Relaxed structures: SrInBi2

One point defect at a time was put into SrInBi2: In vacancy; Sr-on-In antisite. The perfect cell has 32 atoms. Its lattice was held, and the atoms relaxed.

A neutral In vacancy in SrInBi2 (P4/mmm), 32-atom cell, relaxed in r2SCAN:
{"group": "I4/mmm", "cell": {"a": 10.134, "c": 19.489}, "sites": [["Bi", "16n", 0, 0.2408, 0.1262], ["Bi", "16n", 0, 0.2546, 0.3756], ["In", "2b", 0, 0, 0.5], ["In", "4c", 0, 0.5, 0], ["In", "4d", 0, 0.5, 0.25], ["In", "4e", 0, 0, 0.258], ["Sr", "8f", 0.25, 0.25, 0.25], ["Sr", "8h", 0.2455, 0.2455, 0]]}

A neutral In vacancy in SrInBi2 (P4/mmm), 32-atom cell, relaxed in PBEsol:
{"group": "I4/mmm", "cell": {"a": 9.951, "c": 19.355}, "sites": [["Bi", "16n", 0, 0.2442, 0.1257], ["Bi", "16n", 0, 0.252, 0.3754], ["In", "2b", 0, 0, 0.5], ["In", "4c", 0, 0.5, 0], ["In", "4d", 0, 0.5, 0.25], ["In", "4e", 0, 0, 0.2529], ["Sr", "8f", 0.25, 0.25, 0.25], ["Sr", "8h", 0.246, 0.246, 0]]}

A neutral Sr-on-In antisite in SrInBi2 (P4/mmm), 32-atom cell, relaxed in r2SCAN:
{"group": "I4/mmm", "cell": {"a": 10.134, "c": 19.489}, "sites": [["Bi", "16n", 0, 0.2484, 0.1235], ["Bi", "16n", 0, 0.2515, 0.3732], ["In", "2b", 0, 0, 0.5], ["In", "4c", 0, 0.5, 0], ["In", "4d", 0, 0.5, 0.25], ["In", "4e", 0, 0, 0.2481], ["Sr", "2a", 0, 0, 0], ["Sr", "8f", 0.25, 0.25, 0.25], ["Sr", "8h", 0.2373, 0.2373, 0.5]]}

A neutral Sr-on-In antisite in SrInBi2 (P4/mmm), 32-atom cell, relaxed in PBEsol:
{"group": "I4/mmm", "cell": {"a": 9.951, "c": 19.355}, "sites": [["Bi", "16n", 0, 0.2497, 0.1237], ["Bi", "16n", 0, 0.2506, 0.3732], ["In", "2b", 0, 0, 0.5], ["In", "4c", 0, 0.5, 0], ["In", "4d", 0, 0.5, 0.25], ["In", "4e", 0, 0, 0.2475], ["Sr", "2a", 0, 0, 0], ["Sr", "8f", 0.25, 0.25, 0.25], ["Sr", "8h", 0.2377, 0.2377, 0.5]]}
